Relaxed surfaces of Lu2Cu2Sn (P4/mbm)

Miller indices refer to the conventional cell with roughly a = 7.3 Å, c = 3.7 Å. A slab's termination, or an adsorbate's site, needn't be the most stable one. Unless it was free, the lattice is the bulk crystal's, which may come from another functional.

A (100) slab (8 Cu, 8 Lu and 4 Sn atoms), relaxed in r2SCAN:
20
Lattice="3.733 0 0 0 7.2453 0 0 0 28.5649" pbc="T T F"
Lu 0 5.863 7.756
Cu 1.867 0.88 7.965
Sn 1.867 3.521 8.793
Cu 1.867 6.377 9.688
Lu 0 1.249 10.07
Lu 0 4.889 11.229
Cu 1.867 2.776 11.568
Sn 1.867 0.057 12.483
Cu 1.867 4.548 13.34
Lu 0 2.445 13.696
Lu 0 6.068 14.869
Cu 1.867 0.925 15.224
Sn 1.867 3.679 16.082
Cu 1.867 6.399 16.997
Lu 0 1.267 17.336
Lu 0 4.872 18.495
Cu 1.867 2.754 18.877
Sn 1.867 7.144 19.771
Cu 1.867 4.503 20.6
Lu 0 2.24 20.809

A (201) slab (16 Cu, 16 Lu and 8 Sn atoms), relaxed in r2SCAN:
40
Lattice="7.2453 0 0 0 10.4037 0 0 0 24.3054" pbc="T T F"
Cu 4.59 4.596 7.764
Cu 6.278 9.798 7.764
Lu 4.843 1.775 8.016
Lu 6.025 6.977 8.016
Sn 7.242 3.944 8.161
Sn 3.626 9.146 8.161
Lu 1.285 1.012 8.68
Cu 2.652 3.461 8.677
Lu 2.338 6.214 8.68
Cu 0.97 8.663 8.677
Cu 6.39 2.12 10.236
Cu 4.478 7.321 10.236
Lu 4.766 4.447 10.451
Lu 6.102 9.648 10.451
Sn 3.659 1.415 10.886
Sn 7.209 6.616 10.886
Lu 1.255 3.679 11.245
Lu 2.368 8.881 11.245
Cu 0.895 0.894 11.497
Cu 2.728 6.096 11.497
Cu 6.351 4.775 12.809
Cu 4.517 9.977 12.809
Lu 5.99 1.99 13.06
Lu 4.878 7.192 13.06
Sn 3.586 4.255 13.42
Sn 0.037 9.457 13.42
Lu 2.48 1.223 13.854
Lu 1.143 6.425 13.854
Cu 0.856 3.55 14.07
Cu 2.767 8.752 14.07
Cu 4.593 2.208 15.628
Lu 5.96 4.657 15.625
Cu 6.275 7.41 15.628
Lu 4.908 9.859 15.625
Sn 0.004 1.725 16.145
Sn 3.619 6.927 16.145
Lu 2.402 3.895 16.289
Lu 1.221 9.096 16.289
Cu 2.655 1.074 16.541
Cu 0.967 6.276 16.541

A (110) slab (12 Cu, 12 Lu and 6 Sn atoms), relaxed in r2SCAN with the first 12 atoms held:
30
Lattice="3.733 0 0 0 10.2465 0 0 0 30.12" pbc="T T F"
Cu 1.867 7.685 12.254
Lu 0 2.562 12.743
Sn 1.867 0 13.568
Sn 1.867 5.123 13.568
Lu 0 7.685 14.392
Cu 1.867 2.562 14.882
Lu 0 0.824 16.129
Lu 0 4.299 16.129
Cu 1.867 6.437 16.129
Cu 1.867 8.932 16.129
Cu 1.867 2.562 17.377
Lu 0 7.685 17.866
Lu 0 7.685 7.854
Sn 1.867 5.173 8.451
Sn 1.867 10.196 8.451
Lu 0 2.562 9.158
Cu 1.867 7.685 9.802
Cu 1.867 1.339 10.92
Cu 1.867 3.784 10.92
Lu 0 5.93 11.05
Lu 0 9.439 11.05
Sn 1.867 0.052 18.633
Sn 1.867 5.072 18.633
Lu 0 2.562 19.654
Cu 1.867 7.685 19.978
Lu 0 5.88 21.153
Lu 0 9.49 21.153
Cu 1.867 1.373 21.478
Cu 1.867 3.75 21.478
Cu 1.867 7.685 22.403

A (001) slab (12 Cu, 12 Lu and 6 Sn atoms), relaxed in r2SCAN with the first 10 atoms held:
30
Lattice="7.2453 0 0 0 7.2453 0 0 0 24.5725" pbc="T T F"
Lu 2.394 1.228 11.353
Lu 6.017 2.394 11.353
Lu 1.228 4.851 11.353
Lu 4.851 6.017 11.353
Sn 0 0 13.22
Cu 4.505 0.882 13.22
Cu 0.882 2.74 13.22
Sn 3.623 3.623 13.22
Cu 6.363 4.505 13.22
Cu 2.74 6.363 13.22
Lu 2.388 1.235 7.69
Lu 6.01 2.388 7.69
Lu 1.235 4.858 7.69
Lu 4.858 6.01 7.69
Sn 0 0 9.398
Sn 3.623 3.623 9.398
Cu 4.509 0.886 9.46
Cu 0.886 2.736 9.46
Cu 6.359 4.509 9.46
Cu 2.736 6.359 9.46
Lu 2.387 1.236 15.115
Lu 6.01 2.387 15.115
Lu 1.236 4.858 15.115
Lu 4.858 6.01 15.115
Sn 0 0 16.844
Sn 3.623 3.623 16.844
Cu 4.533 0.91 16.904
Cu 0.91 2.712 16.904
Cu 6.335 4.533 16.904
Cu 2.712 6.335 16.904

A (211) slab (40 Cu, 40 Lu and 20 Sn atoms), relaxed in r2SCAN:
100
Lattice="10.4037 0 0 -5.0458 15.3953 0 0 0 27.475" pbc="T T F"
Sn 1.403 0.482 7.821
Lu 1.041 6.98 8.602
Lu 3.769 14.691 8.573
Cu 4.578 3.653 8.684
Sn -1.269 4.633 8.732
Cu -1.687 7.428 8.652
Cu -3.15 11.359 8.701
Sn 1.444 12.346 8.727
Cu 1.03 15.138 8.658
Lu 6.221 5.989 8.847
Lu -1.487 13.706 8.79
Lu 1.683 3.442 8.937
Lu 4.408 11.182 9.014
Cu -4.238 13.485 9.035
Cu -0.586 1.895 9.122
Cu 3.416 5.711 9.172
Cu 2.026 9.682 9.2
Lu 6.999 2.328 9.321
Lu -0.766 10.006 9.349
Sn 6.57 8.95 9.8
Sn 3.898 1.264 9.889
Lu 3.675 8.015 10.807
Lu 0.976 0.303 10.942
Cu 8.581 0.698 10.952
Cu 7.317 4.575 10.968
Cu 0.87 8.377 10.971
Cu -0.395 12.259 10.952
Lu 4.486 4.269 11.296
Lu -1.523 6.913 11.291
Lu -3.236 11.979 11.283
Lu 1.165 14.595 11.285
Sn 1.51 5.598 11.401
Sn 4.206 13.313 11.414
Cu 6.046 6.625 11.524
Cu -1.641 14.325 11.54
Cu 2.083 2.843 11.644
Cu 4.781 10.525 11.644
Lu -0.745 3.203 11.723
Lu 1.974 10.906 11.751
Sn 6.64 2.178 12.481
Sn -1.031 9.896 12.525
Lu 6.392 8.865 13.244
Lu 3.681 1.182 13.267
Cu -0.421 5.438 13.428
Cu 3.596 9.262 13.424
Cu 0.883 1.609 13.454
Cu 2.293 13.149 13.456
Lu 8.88 0.126 13.744
Lu 7.169 5.166 13.737
Sn 4.174 6.483 13.737
Lu 1.18 7.8 13.738
Lu -0.531 12.84 13.731
Sn -3.55 14.181 13.737
Cu -1.634 7.528 14.047
Cu -2.938 11.356 14.021
Cu 1.01 15.212 14.019
Cu 4.753 3.704 14.051
Lu 1.957 4.101 14.231
Lu 4.668 11.784 14.208
Sn 9.38 3.07 14.95
Sn 1.709 10.788 14.994
Lu 6.375 2.06 15.724
Cu 3.568 2.441 15.831
Lu -1.31 9.762 15.752
Cu 6.266 10.122 15.831
Cu 4.944 14.036 15.935
Cu 2.303 6.341 15.951
Sn 6.838 7.367 16.074
Sn -0.903 15.049 16.061
Lu 1.181 0.986 16.192
Lu -0.532 6.052 16.184
Lu 3.863 8.696 16.179
Lu 2.138 13.766 16.19
Cu 8.744 0.706 16.523
Cu 7.479 4.589 16.504
Cu 1.032 8.391 16.507
Cu -0.232 12.268 16.523
Lu -3.031 12.663 16.533
Lu 4.674 4.951 16.668
Sn 4.451 11.702 17.586
Sn 1.779 4.016 17.675
Lu 9.115 2.96 18.126
Lu 1.35 10.638 18.154
Cu 6.323 3.284 18.275
Cu 4.933 7.254 18.303
Cu -1.469 11.071 18.353
Cu -2.862 14.876 18.44
Lu 3.941 1.783 18.461
Lu 6.666 9.523 18.538
Lu 2.127 6.976 18.628
Sn 6.905 0.619 18.748
Sn -0.786 8.333 18.743
Lu 4.79 14.655 18.685
Cu 1.095 1.607 18.774
Cu -0.368 5.538 18.823
Cu 3.771 9.313 18.791
Cu 2.273 13.223 18.817
Lu 7.308 5.986 18.873
Lu -0.466 13.67 18.902
Sn -3.458 12.484 19.654

A (210) slab (32 Cu, 32 Lu and 16 Sn atoms), relaxed in r2SCAN:
80
Lattice="3.733 0 0 0 32.4021 0 0 0 28.2009" pbc="T T F"
Cu 1.867 23.724 7.785
Sn 1.867 30.711 7.845
Cu 1.867 7.459 7.87
Cu 1.867 11.474 8.044
Cu 1.867 28.047 8.098
Lu 0 25.681 8.696
Lu 0 9.398 8.777
Lu 0 0.583 9.162
Lu 0 16.871 9.194
Sn 1.867 19.484 9.202
Lu 0 22.122 9.228
Sn 1.867 3.231 9.347
Lu 0 5.851 9.323
Lu 0 12.936 9.726
Lu 0 29.126 9.894
Cu 1.867 15.026 10.248
Cu 1.867 26.987 10.317
Cu 1.867 10.842 10.379
Cu 1.867 31.242 10.506
Sn 1.867 24.235 10.912
Sn 1.867 7.963 10.979
Cu 1.867 1.18 11.242
Cu 1.867 17.383 11.151
Cu 1.867 21.452 11.222
Cu 1.867 5.211 11.353
Lu 0 19.411 11.893
Lu 0 3.187 12.045
Lu 0 10.233 12.434
Sn 1.867 12.96 12.395
Lu 0 15.637 12.377
Lu 0 26.463 12.436
Sn 1.867 29.193 12.53
Lu 0 31.877 12.554
Lu 0 22.696 13.025
Lu 0 6.479 13.139
Cu 1.867 20.661 13.605
Cu 1.867 8.534 13.728
Cu 1.867 24.741 13.7
Cu 1.867 4.453 13.762
Sn 1.867 17.814 14.017
Sn 1.867 1.627 14.183
Cu 1.867 14.989 14.439
Cu 1.867 10.908 14.473
Cu 1.867 27.103 14.501
Cu 1.867 31.182 14.596
Lu 0 12.963 15.062
Lu 0 29.148 15.175
Lu 0 19.966 15.647
Sn 1.867 22.651 15.671
Lu 0 3.804 15.824
Sn 1.867 6.481 15.806
Lu 0 9.208 15.767
Lu 0 25.381 15.765
Lu 0 16.254 16.156
Lu 0 0.03 16.308
Cu 1.867 14.23 16.848
Cu 1.867 18.261 16.959
Cu 1.867 30.391 16.979
Cu 1.867 2.058 17.05
Sn 1.867 11.479 17.222
Sn 1.867 27.609 17.289
Cu 1.867 20.601 17.695
Cu 1.867 8.6 17.822
Cu 1.867 24.856 17.884
Cu 1.867 4.416 17.953
Lu 0 22.718 18.307
Lu 0 6.505 18.475
Lu 0 13.59 18.877
Sn 1.867 16.21 18.854
Lu 0 2.57 19.007
Lu 0 18.858 19.038
Lu 0 29.722 18.972
Sn 1.867 32.36 18.999
Lu 0 10.044 19.424
Lu 0 26.162 19.505
Cu 1.867 23.796 20.103
Cu 1.867 7.967 20.157
Cu 1.867 11.983 20.33
Sn 1.867 21.132 20.356
Cu 1.867 28.12 20.416

A (111) slab (32 Cu, 32 Lu and 16 Sn atoms), relaxed in r2SCAN:
80
Lattice="8.1505 0 0 -3.4195 15.9383 0 0 0 27.3082" pbc="T T F"
Cu -1.435 9.556 7.763
Cu 0.075 11.412 7.784
Lu 5.405 12.156 8.237
Lu 6.901 4.246 8.281
Cu 4.772 6.03 8.512
Cu 3.123 13.946 8.524
Sn -0.715 7.206 8.793
Sn 4.075 3.178 8.907
Sn 2.507 11.188 8.851
Sn -2.494 15.229 8.962
Lu 6.126 0.717 9.206
Lu 2.076 5.775 9.156
Lu 4.441 8.732 9.183
Lu 0.359 13.791 9.234
Cu 3.256 0.651 9.742
Cu 1.523 8.662 9.661
Lu 1.101 2.386 10.102
Lu -0.632 10.416 10.199
Cu -0.13 4.964 10.626
Cu 6.442 3.059 10.651
Cu 4.749 11.075 10.704
Cu -1.882 13.001 10.723
Lu 5.252 5.661 11.118
Cu 3.023 7.421 11.207
Lu 3.514 13.6 11.151
Cu 1.341 15.401 11.3
Lu 0.272 7.417 12.018
Lu 4.164 2.15 12.09
Sn 2.227 4.746 12.125
Lu 2.461 10.117 12.057
Lu -1.41 15.406 12.124
Sn 7.192 0.811 12.173
Sn 5.486 8.778 12.159
Sn 0.522 12.726 12.21
Cu 1.412 2.141 12.892
Cu -0.294 10.129 12.956
Lu -0.796 3.938 13.197
Lu -2.49 11.895 13.268
Cu 4.589 4.557 13.641
Cu 6.18 6.526 13.639
Cu 2.883 12.498 13.669
Cu 4.475 14.467 13.667
Lu 3.403 7.129 14.041
Lu 1.709 15.086 14.111
Cu 2.921 0.945 14.417
Cu 1.207 8.895 14.352
Sn 5.291 2.275 15.135
Sn 0.391 6.298 15.099
Sn 3.578 10.246 15.149
Lu 0.168 0.936 15.218
Lu 2.323 3.618 15.184
Sn -1.314 14.278 15.183
Lu -1.547 8.907 15.252
Lu 0.641 11.607 15.29
Cu -0.427 3.623 16.008
Cu -2.11 11.603 16.101
Lu 5.55 5.424 16.157
Lu 3.811 13.362 16.19
Cu 2.795 6.023 16.585
Cu 4.314 7.949 16.604
Cu 6.041 0.027 16.657
Cu 1.044 14.06 16.683
Lu 1.545 8.608 17.11
Lu 3.232 0.7 17.206
Cu 1.076 2.435 17.566
Cu -0.61 10.362 17.647
Lu 6.357 2.368 18.102
Lu 0.554 5.233 18.074
Lu 4.622 10.291 18.125
Lu -1.163 13.249 18.152
Sn 3.407 3.795 18.346
Sn -3.162 15.846 18.401
Sn -1.594 7.836 18.457
Sn 1.628 11.818 18.515
Cu 5.941 5.078 18.784
Cu 4.291 12.993 18.796
Lu 2.163 14.778 19.027
Lu 3.658 6.868 19.071
Cu 0.838 7.612 19.524
Cu 2.348 9.468 19.545

A (301) slab (24 Cu, 24 Lu and 12 Sn atoms), relaxed in r2SCAN:
60
Lattice="7.2453 0 0 0 13.3384 0 0 0 27.874" pbc="T T F"
Cu 4.671 11.598 7.878
Sn 7.23 10.868 8.394
Lu 2.208 13.148 8.501
Lu 4.842 8.771 8.56
Cu 6.282 6.368 8.76
Cu 2.715 10.557 8.977
Sn 3.625 5.814 9.228
Lu 1.315 8.1 9.364
Lu 5.963 3.623 9.474
Cu 4.466 1.209 9.607
Cu 0.937 5.414 9.919
Lu 2.409 3.043 10.331
Sn 7.17 0.82 10.38
Lu 4.814 11.873 10.511
Cu 6.4 9.489 10.669
Cu 2.711 0.32 11.131
Lu 6.092 6.736 11.423
Lu 1.247 11.255 11.399
Sn 3.662 8.99 11.453
Cu 4.501 4.408 11.642
Cu 0.902 8.52 12.125
Lu 2.393 6.124 12.338
Lu 4.826 1.695 12.426
Sn 0.009 3.854 12.403
Cu 6.376 12.683 12.737
Cu 2.73 3.452 13.135
Lu 1.245 1.049 13.436
Lu 6.03 9.912 13.46
Sn 3.639 12.172 13.487
Cu 4.516 7.488 13.684
Cu 0.893 11.682 14.19
Lu 4.868 4.783 14.438
Sn 0.016 6.999 14.387
Lu 2.407 9.258 14.413
Cu 6.352 2.38 14.739
Cu 2.753 6.488 15.137
Lu 1.203 4.137 15.448
Sn 3.632 1.978 15.471
Lu 6.016 13.047 15.536
Cu 4.525 10.65 15.749
Cu 0.878 1.425 16.232
Sn 0.039 10.181 16.421
Lu 4.869 7.916 16.475
Lu 2.47 12.435 16.45
Cu 6.334 5.512 16.743
Cu 2.778 9.682 17.205
Lu 1.192 7.298 17.363
Lu 6.031 2.789 17.543
Sn 3.547 5.012 17.494
Cu 4.56 0.418 17.955
Cu 0.844 4.624 18.267
Lu 2.341 2.21 18.4
Lu 4.938 11.07 18.51
Sn 0.002 0.019 18.646
Cu 6.338 8.613 18.897
Cu 2.659 12.803 19.114
Lu 1.219 10.399 19.314
Lu 5.831 6.023 19.373
Sn 3.607 8.303 19.48
Cu 1.048 7.572 19.996

A (101) slab (16 Cu, 16 Lu and 8 Sn atoms), relaxed in r2SCAN with the first 14 atoms held:
40
Lattice="7.2453 0 0 0 8.1505 0 0 0 28.3552" pbc="T T F"
Lu 6.017 7.258 11.905
Lu 2.394 6.221 12.439
Cu 6.363 1.838 12.598
Sn 3.623 1.054 13.002
Cu 0.882 0.27 13.406
Lu 4.851 4.037 13.564
Lu 1.228 3.001 14.098
Cu 4.505 6.768 14.257
Sn 0 5.984 14.661
Cu 2.74 5.2 15.065
Lu 6.017 0.817 15.224
Lu 2.394 7.931 15.758
Cu 6.363 3.548 15.916
Sn 3.623 2.764 16.32
Cu 4.65 3.215 7.84
Sn 0.008 2.75 8.343
Cu 2.636 1.928 8.461
Lu 5.931 5.592 8.739
Lu 2.428 4.613 9.123
Cu 6.391 0.249 9.292
Sn 3.593 7.533 9.445
Cu 0.889 6.796 10.021
Lu 4.755 2.262 10.313
Lu 1.294 1.237 10.798
Cu 4.488 5.066 10.988
Sn 7.239 4.208 11.267
Cu 2.715 3.524 11.755
Cu 0.88 2.005 16.752
Lu 4.888 5.747 16.887
Lu 1.184 4.764 17.399
Cu 4.528 0.348 17.594
Sn 0.023 7.825 18.092
Cu 2.764 6.914 18.359
Lu 5.97 2.562 18.573
Lu 2.465 1.53 19.024
Cu 6.337 5.174 19.387
Sn 3.665 4.454 19.745
Cu 0.993 3.744 19.879
Lu 4.856 7.353 20.059
Lu 1.317 6.42 20.537

A (221) slab (20 Cu, 20 Lu and 10 Sn atoms), relaxed in r2SCAN:
50
Lattice="10.2465 0 0 5.1232 9.0548 0 0 0 25.8555" pbc="T T F"
Lu 5.936 1.485 8.025
Lu 12.817 5.703 8.402
Sn 5.132 7.573 8.633
Sn 10.218 7.583 8.641
Cu 9.642 1.16 8.686
Cu 3.758 3.106 8.714
Cu 11.552 3.08 8.816
Lu 2.471 0.569 9.099
Cu 7.789 2.518 9.694
Lu 5.881 4.644 9.714
Lu 9.468 4.693 9.714
Cu 7.648 6.923 9.652
Lu 12.855 8.805 10.419
Cu 3.807 6.265 10.783
Cu 11.569 6.271 10.8
Sn 5.083 1.703 10.944
Sn 10.281 1.832 11.089
Lu 2.584 3.737 11.223
Cu 7.671 5.488 11.733
Lu 5.962 7.786 11.825
Lu 9.367 7.77 11.762
Cu 2.55 0.973 11.889
Lu 7.648 2.788 12.56
Cu 6.432 0.238 12.908
Cu 8.937 0.3 12.947
Sn 5.123 4.796 12.928
Sn 10.246 4.796 12.928
Lu 12.845 6.805 13.295
Lu 4.284 1.807 14.03
Cu 7.696 8.62 13.967
Lu 11.126 1.823 14.094
Cu 2.575 4.104 14.123
Lu 7.662 5.856 14.633
Sn 10.212 7.761 14.767
Sn 5.163 7.889 14.911
Cu 6.439 3.327 15.073
Cu 8.924 3.321 15.055
Lu 7.638 0.788 15.437
Lu 4.366 4.949 16.141
Lu 11.025 4.899 16.142
Cu 2.599 2.669 16.204
Cu 12.704 7.075 16.161
Lu 7.776 9.024 16.757
Cu 8.941 6.512 17.04
Cu 6.489 6.487 17.142
Sn 5.115 2.019 17.222
Sn 10.275 2.01 17.215
Cu 10.851 8.433 17.17
Lu 7.676 3.89 17.454
Lu 14.557 8.108 17.83

A (310) slab (20 Cu, 20 Lu and 10 Sn atoms), relaxed in r2SCAN:
50
Lattice="3.733 0 0 0 22.9118 0 0 0 25.58" pbc="T T F"
Cu 1.867 20.434 7.375
Lu 0 13.434 7.885
Cu 1.867 7.169 7.985
Lu 0 9.452 7.974
Cu 1.867 1.776 8.244
Sn 1.867 16.026 8.225
Sn 1.867 4.459 8.339
Lu 0 22.261 8.533
Lu 0 18.648 8.591
Cu 1.867 11.454 8.686
Cu 1.867 13.682 9.888
Lu 0 6.492 10.023
Lu 0 2.641 10.171
Cu 1.867 0.451 10.31
Cu 1.867 17.716 10.482
Sn 1.867 20.531 10.537
Sn 1.867 9.166 10.563
Lu 0 11.794 10.882
Lu 0 15.602 10.886
Cu 1.867 4.601 11.114
Cu 1.867 6.826 12.204
Lu 0 22.539 12.335
Lu 0 18.718 12.429
Sn 1.867 2.291 12.79
Cu 1.867 10.865 12.826
Sn 1.867 13.747 12.79
Cu 1.867 16.629 12.754
Lu 0 4.955 13.245
Lu 0 8.776 13.151
Cu 1.867 20.668 13.376
Cu 1.867 22.894 14.466
Lu 0 11.893 14.694
Lu 0 15.7 14.698
Sn 1.867 6.963 15.043
Sn 1.867 18.328 15.017
Cu 1.867 9.778 15.098
Cu 1.867 4.132 15.27
Lu 0 1.942 15.409
Lu 0 21.002 15.557
Cu 1.867 13.812 15.692
Cu 1.867 16.04 16.894
Lu 0 5.233 17.047
Lu 0 8.846 16.989
Sn 1.867 0.124 17.241
Cu 1.867 2.806 17.336
Sn 1.867 11.469 17.355
Lu 0 18.042 17.606
Cu 1.867 20.325 17.595
Lu 0 14.06 17.695
Cu 1.867 7.06 18.205

A (201) slab with H added as an adsorbate (12 Cu, 1 H, 12 Lu and 6 Sn atoms), relaxed in r2SCAN with the first 16 atoms held:
31
Lattice="7.2453 0 0 0 10.4037 0 0 0 21.7057" pbc="T T F"
Cu 6.263 1.925 6.537
Cu 4.605 7.126 6.537
Sn 3.608 1.249 6.825
Lu 4.856 4.308 6.766
Sn 0.015 6.451 6.825
Lu 6.012 9.51 6.766
Lu 1.292 3.583 7.41
Lu 2.331 8.785 7.41
Cu 0.942 0.832 7.51
Cu 2.681 6.034 7.51
Cu 6.376 4.774 8.983
Cu 4.492 9.976 8.983
Lu 6.064 1.921 9.253
Lu 4.804 7.123 9.253
Sn 3.623 4.174 9.603
Sn 0 9.376 9.603
Lu 1.168 6.427 9.934
Lu 2.429 1.222 9.953
Cu 0.862 3.586 10.234
Cu 2.744 8.77 10.22
Cu 4.546 2.304 11.67
Lu 5.952 4.772 11.767
Lu 4.888 9.977 11.817
Cu 6.249 7.531 11.874
Sn 3.582 7.056 12.335
Sn 7.22 1.919 12.362
Lu 2.387 3.996 12.444
Lu 1.191 9.203 12.439
Cu 0.993 6.353 12.623
Cu 2.613 1.186 12.66
H 6.38 8.888 12.896

A (201) slab with H added as an adsorbate (12 Cu, 1 H, 12 Lu and 6 Sn atoms), relaxed in r2SCAN with the first 16 atoms held:
31
Lattice="7.2453 0 0 0 10.4037 0 0 0 21.7057" pbc="T T F"
Cu 6.263 1.925 6.537
Cu 4.605 7.126 6.537
Sn 3.608 1.249 6.825
Lu 4.856 4.308 6.766
Sn 0.015 6.451 6.825
Lu 6.012 9.51 6.766
Lu 1.292 3.583 7.41
Lu 2.331 8.785 7.41
Cu 0.942 0.832 7.51
Cu 2.681 6.034 7.51
Cu 6.376 4.774 8.983
Cu 4.492 9.976 8.983
Lu 6.064 1.921 9.253
Lu 4.804 7.123 9.253
Sn 3.623 4.174 9.603
Sn 0 9.376 9.603
Lu 2.448 1.234 9.933
Lu 1.19 6.398 9.915
Cu 0.868 3.547 10.197
Cu 2.735 8.768 10.204
Cu 4.538 2.376 11.667
Cu 6.266 7.592 11.713
Lu 5.949 4.788 11.774
Lu 4.878 10.034 11.804
Sn 7.213 1.953 12.395
Lu 2.309 4.151 12.431
Sn 3.568 7.155 12.351
Lu 1.246 9.384 12.415
Cu 2.623 1.346 12.672
Cu 0.941 6.55 12.695
H 7.051 7.947 13.17

A (201) slab with N added as an adsorbate (12 Cu, 12 Lu, 1 N and 6 Sn atoms), relaxed in r2SCAN with the first 16 atoms held:
31
Lattice="7.2453 0 0 0 10.4037 0 0 0 21.7057" pbc="T T F"
Cu 6.263 1.925 6.537
Cu 4.605 7.126 6.537
Sn 3.608 1.249 6.825
Lu 4.856 4.308 6.766
Sn 0.015 6.451 6.825
Lu 6.012 9.51 6.766
Lu 1.292 3.583 7.41
Lu 2.331 8.785 7.41
Cu 0.942 0.832 7.51
Cu 2.681 6.034 7.51
Cu 6.376 4.774 8.983
Cu 4.492 9.976 8.983
Lu 6.064 1.921 9.253
Lu 4.804 7.123 9.253
Sn 3.623 4.174 9.603
Sn 0 9.376 9.603
Lu 2.441 1.258 9.897
Lu 1.196 6.424 9.975
Cu 2.747 8.797 10.247
Cu 0.876 3.566 10.313
Cu 4.555 2.425 11.622
N 0.871 5.129 11.709
Cu 6.29 7.72 11.734
Lu 6.015 4.906 11.84
Lu 4.874 10.103 11.809
Sn 7.141 1.924 12.404
Sn 3.695 7.294 12.477
Lu 1.253 9.466 12.467
Cu 2.538 1.499 12.592
Lu 2.545 4.298 12.578
Cu 1.024 6.816 12.769

A (201) slab (12 Cu, 12 Lu and 6 Sn atoms), relaxed in r2SCAN with the first 16 atoms held:
30
Lattice="7.2453 0 0 0 10.4037 0 0 0 21.7057" pbc="T T F"
Cu 6.263 1.925 6.537
Cu 4.605 7.126 6.537
Sn 3.608 1.249 6.825
Lu 4.856 4.308 6.766
Sn 0.015 6.451 6.825
Lu 6.012 9.51 6.766
Lu 1.292 3.583 7.41
Lu 2.331 8.785 7.41
Cu 0.942 0.832 7.51
Cu 2.681 6.034 7.51
Cu 6.376 4.774 8.983
Cu 4.492 9.976 8.983
Lu 6.064 1.921 9.253
Lu 4.804 7.123 9.253
Sn 3.623 4.174 9.603
Sn 0 9.376 9.603
Lu 2.441 1.224 9.948
Lu 1.182 6.426 9.947
Cu 0.876 3.569 10.221
Cu 2.747 8.771 10.221
Cu 4.566 2.308 11.687
Cu 6.301 7.508 11.689
Lu 5.959 4.756 11.787
Lu 4.91 9.959 11.786
Sn 7.22 1.88 12.389
Lu 2.382 4.026 12.441
Sn 3.648 7.087 12.389
Lu 1.24 9.228 12.442
Cu 2.632 1.215 12.66
Cu 0.991 6.415 12.66
